Relaxed structures: Fm-3m Al(100) on R-3 CaSnF6(01-12)

15 cells of Al(100) on 4 of CaSnF6(01-12), with [035] along [01-1-1]; the film is strained by +3.1% and −0.3% in the plane and −1.2% along its normal. The learned potential PET-MAD placed the film on the substrate, for up to three pairs of terminations. DFT then relaxed up to 6 Å on each side of the interface, with the rest of the substrate held and the rest of the film rigid, and the same atoms of each slab alone.

The interface (Al90Ca20F120Sn20), relaxed in r2SCAN+rVV10:
250
Lattice="0 11.7771 0 -10.3526 -5.8886 0 0 0 44.8" pbc="T T F"
F -6.839 -0.038 6.899
F -1.663 -0.038 6.899
F -6.839 5.85 6.899
F -1.663 5.85 6.899
F -8.59 -2.03 8.016
F -8.59 3.859 8.016
F -3.414 3.859 8.016
F -3.414 9.747 8.016
F -9.321 -5.193 8.08
F -9.321 0.696 8.08
F -4.145 0.696 8.08
F -4.145 6.584 8.08
Sn -7.704 -0.332 8.587
Sn -2.528 -0.332 8.587
Sn -7.704 5.557 8.587
Sn -2.528 5.557 8.587
Ca -10.288 -3.312 8.703
Ca -10.288 2.577 8.703
Ca -5.112 2.577 8.703
Ca -5.112 8.466 8.703
F -6.169 -1.435 9.209
F -6.913 1.381 9.243
F -1.737 1.381 9.243
F -6.169 4.454 9.209
F -0.992 4.454 9.209
F -6.913 7.269 9.243
F -1.737 7.269 9.243
F -0.992 10.342 9.209
F -8.467 -0.614 10.398
F -3.291 -0.614 10.398
F -8.467 5.275 10.398
F -3.291 5.275 10.398
F -9.539 -3.588 10.754
F -9.539 2.3 10.754
F -4.363 2.3 10.754
F -4.363 8.189 10.754
F -6.762 -2.868 11.945
F -5.976 0.304 11.937
F -0.799 0.304 11.937
F -6.762 3.021 11.945
F -1.585 3.021 11.945
F -5.976 6.192 11.937
F -0.799 6.192 11.937
F -1.585 8.909 11.945
Ca -7.764 -0.937 12.53
Ca -2.588 -0.937 12.53
Sn -5.176 2.008 12.53
Sn 0 2.008 12.53
Ca -7.764 4.952 12.53
Ca -2.588 4.952 12.53
Sn -5.176 7.896 12.53
Sn 0 7.896 12.53
F -8.758 -4.89 13.12
F -9.552 -2.174 13.125
F -4.375 -2.174 13.125
F -8.758 0.998 13.12
F -3.581 0.998 13.12
F -9.552 3.715 13.125
F -4.375 3.715 13.125
F -3.581 6.887 13.12
F -5.97 1.703 14.315
F -0.794 1.703 14.315
F -5.97 7.591 14.315
F -0.794 7.591 14.315
F -6.971 -1.301 14.607
F -6.971 4.588 14.607
F -1.794 4.588 14.607
F -1.794 10.476 14.607
F -8.566 -3.313 15.797
F -9.36 -0.597 15.803
F -4.183 -0.597 15.803
F -8.566 2.576 15.797
F -3.389 2.576 15.797
F -9.36 5.292 15.803
F -4.183 5.292 15.803
F -3.389 8.464 15.797
Sn -7.764 -1.606 16.393
Ca -5.176 1.338 16.393
Ca 0 1.338 16.393
Sn -7.764 4.283 16.393
Sn -2.588 4.283 16.393
Ca -5.176 7.227 16.393
Ca 0 7.227 16.393
Sn -2.588 10.171 16.393
F -6.169 -2.615 16.982
F -6.963 0.101 16.988
F -1.787 0.101 16.988
F -6.169 3.273 16.982
F -0.993 3.273 16.982
F -6.963 5.99 16.988
F -1.787 5.99 16.988
F -0.993 9.162 16.982
F -8.558 -1.911 18.178
F -3.382 -1.911 18.178
F -8.558 3.978 18.178
F -3.382 3.978 18.178
F -9.559 -4.915 18.47
F -9.559 0.974 18.47
F -4.382 0.974 18.47
F -4.382 6.863 18.47
F -5.978 -1.038 19.66
F -6.771 1.678 19.666
F -1.595 1.678 19.666
F -5.978 4.851 19.66
F -0.801 4.851 19.66
F -6.771 7.567 19.666
F -1.595 7.567 19.666
F -0.801 10.739 19.66
Ca -7.764 -2.275 20.255
Sn -5.176 0.669 20.255
Sn 0 0.669 20.255
Ca -7.764 3.614 20.255
Ca -2.588 3.614 20.255
Sn -5.176 6.558 20.255
Sn 0 6.558 20.255
Ca -2.588 9.502 20.255
F -9.544 -3.518 20.845
F -8.743 -0.333 20.812
F -3.56 -0.335 20.779
F -9.55 2.365 20.847
F -4.37 2.376 20.83
F -8.726 5.572 20.781
F -3.569 5.552 20.806
F -4.369 8.257 20.845
F -5.828 0.338 22.097
F -0.663 0.361 22.094
F -5.866 6.222 22.081
F -0.703 6.212 22.073
F -6.917 -2.738 22.258
F -6.957 3.096 22.275
F -1.779 3.262 22.305
F -1.879 9.201 22.326
F -9.292 4.019 23.281
F -3.298 1.163 23.361
F -3.334 7.108 23.513
F -9.258 -1.963 23.569
F -4.157 3.899 23.625
F -8.477 -4.644 23.728
F -8.573 1.209 23.695
F -4.109 -1.919 23.921
Sn -7.599 -2.917 24.085
Sn -2.538 2.847 24.072
Sn -7.788 2.98 24.057
Sn -2.473 8.775 24.148
Ca -10.318 -0.099 24.195
Ca -10.229 5.839 24.203
Ca -5.079 5.864 24.197
Ca -5.055 0.117 24.281
F -0.774 7.83 24.448
F -6.847 -1.149 24.515
F -6.951 4.715 24.51
F -0.897 1.897 24.599
F -5.991 7.859 24.614
F -6.203 2 24.7
F -1.783 4.57 24.691
F -1.629 10.468 24.741
F -3.49 2.214 25.747
F -8.855 3.205 25.762
F -8.277 -2.93 25.973
F -2.936 8.046 25.971
Al -3.614 2.074 27.723
Al -9.162 3.529 27.681
Al -7.839 -2.652 27.815
Al -4.358 -0.688 27.834
Al -9.933 0.782 27.842
Al -5.74 5.598 27.826
Al -2.281 7.602 27.772
Al -7.115 0.098 27.855
Al -0.85 1.271 27.885
Al -6.332 2.811 27.916
Al -0.327 4.021 27.89
Al -3.007 4.887 27.884
Al -8.54 6.242 27.883
Al -5.185 8.381 27.927
Al -1.492 10.357 27.909
Al -9.523 -3.635 29.823
Al -8.849 -0.898 29.83
Al -2.642 0.297 29.827
Al -5.369 1.07 29.839
Al -8.165 1.845 29.797
Al -1.968 3.026 29.844
Al -4.683 3.837 29.845
Al -7.459 4.567 29.812
Al -4.027 6.606 29.816
Al -6.811 7.336 29.845
Al -0.541 8.521 29.807
Al -3.313 9.322 29.789
Al -6.084 -1.656 29.866
Al -10.208 5.371 29.897
Al -1.259 5.79 29.868
Al -7.805 -2.657 31.848
Al -7.115 0.099 31.849
Al -0.902 1.268 31.846
Al -3.669 2.05 31.85
Al -6.427 2.833 31.848
Al -9.186 3.609 31.842
Al -0.215 4.012 31.845
Al -5.732 5.583 31.839
Al -2.278 7.562 31.833
Al -5.043 8.333 31.846
Al -1.606 10.289 31.849
Al -4.355 -0.703 31.86
Al -9.87 0.872 31.856
Al -2.974 4.804 31.864
Al -8.493 6.372 31.869
Al -9.532 -3.641 33.835
Al -6.081 -1.678 33.835
Al -8.841 -0.893 33.835
Al -2.63 0.285 33.835
Al -5.391 1.07 33.835
Al -8.151 1.855 33.835
Al -1.94 3.033 33.835
Al -4.7 3.818 33.835
Al -7.461 4.603 33.835
Al -10.222 5.388 33.835
Al -1.249 5.781 33.835
Al -4.01 6.566 33.835
Al -6.771 7.351 33.835
Al -0.559 8.529 33.835
Al -3.32 9.314 33.835
Al -7.806 -2.659 35.827
Al -4.355 -0.696 35.827
Al -7.116 0.089 35.827
Al -9.877 0.874 35.827
Al -0.905 1.266 35.827
Al -3.665 2.052 35.827
Al -6.426 2.837 35.827
Al -9.187 3.622 35.827
Al -0.214 4.015 35.827
Al -2.975 4.8 35.827
Al -5.736 5.585 35.827
Al -8.496 6.37 35.827
Al -2.285 7.548 35.827
Al -5.046 8.333 35.827
Al -1.595 10.296 35.827
Al -9.533 -3.642 37.837
Al -6.082 -1.679 37.837
Al -8.843 -0.894 37.837
Al -2.631 0.283 37.837
Al -5.392 1.069 37.837
Al -8.152 1.854 37.837
Al -1.941 3.031 37.837
Al -4.702 3.817 37.837
Al -7.462 4.602 37.837
Al -10.223 5.387 37.837
Al -1.251 5.78 37.837
Al -4.011 6.565 37.837
Al -6.772 7.35 37.837
Al -0.56 8.527 37.837
Al -3.321 9.313 37.837

The strained slab of Fm-3m Al(100) alone (Al90), relaxed in r2SCAN+rVV10:
90
Lattice="0 11.7771 0 -10.3526 -5.8886 0 0 0 23.04" pbc="T T F"
Al -7.788 -2.659 6.514
Al -4.337 -0.697 6.514
Al -7.098 0.088 6.513
Al -9.859 0.874 6.514
Al -0.886 1.266 6.514
Al -3.647 2.051 6.514
Al -6.408 2.837 6.514
Al -9.168 3.622 6.514
Al -0.196 4.014 6.514
Al -2.957 4.799 6.514
Al -5.718 5.585 6.513
Al -8.478 6.37 6.514
Al -2.267 7.547 6.514
Al -5.027 8.333 6.514
Al -1.577 10.295 6.514
Al -9.514 -3.641 8.514
Al -6.063 -1.678 8.514
Al -8.823 -0.893 8.514
Al -2.612 0.284 8.514
Al -5.373 1.07 8.514
Al -8.134 1.855 8.514
Al -1.922 3.033 8.514
Al -4.683 3.818 8.514
Al -7.443 4.603 8.514
Al -10.204 5.388 8.514
Al -1.232 5.781 8.514
Al -3.992 6.566 8.514
Al -6.753 7.351 8.514
Al -0.542 8.529 8.514
Al -3.302 9.314 8.514
Al -7.789 -2.66 10.534
Al -4.338 -0.697 10.535
Al -7.098 0.088 10.535
Al -9.859 0.874 10.535
Al -0.887 1.266 10.535
Al -3.648 2.051 10.535
Al -6.408 2.837 10.534
Al -9.169 3.622 10.535
Al -0.197 4.014 10.535
Al -2.957 4.799 10.535
Al -5.718 5.584 10.535
Al -8.479 6.369 10.535
Al -2.267 7.547 10.535
Al -5.028 8.332 10.535
Al -1.577 10.295 10.535
Al -9.514 -3.641 12.52
Al -6.063 -1.678 12.52
Al -8.824 -0.893 12.52
Al -2.612 0.285 12.52
Al -5.373 1.07 12.52
Al -8.134 1.855 12.52
Al -1.922 3.033 12.52
Al -4.683 3.818 12.52
Al -7.444 4.603 12.52
Al -10.204 5.388 12.52
Al -1.232 5.781 12.52
Al -3.993 6.566 12.52
Al -6.753 7.351 12.52
Al -0.542 8.529 12.52
Al -3.303 9.314 12.52
Al -7.789 -2.659 14.511
Al -4.338 -0.696 14.511
Al -7.099 0.089 14.511
Al -9.859 0.874 14.511
Al -0.887 1.267 14.511
Al -3.648 2.052 14.511
Al -6.409 2.837 14.511
Al -9.169 3.622 14.511
Al -0.197 4.014 14.511
Al -2.958 4.8 14.511
Al -5.718 5.585 14.511
Al -8.479 6.37 14.511
Al -2.268 7.548 14.511
Al -5.028 8.333 14.511
Al -1.577 10.296 14.511
Al -9.515 -3.642 16.521
Al -6.064 -1.679 16.521
Al -8.825 -0.894 16.521
Al -2.614 0.284 16.521
Al -5.374 1.069 16.521
Al -8.135 1.854 16.521
Al -1.923 3.031 16.521
Al -4.684 3.817 16.521
Al -7.445 4.602 16.521
Al -10.206 5.387 16.521
Al -1.233 5.779 16.521
Al -3.994 6.565 16.521
Al -6.755 7.35 16.521
Al -0.543 8.527 16.521
Al -3.304 9.313 16.521
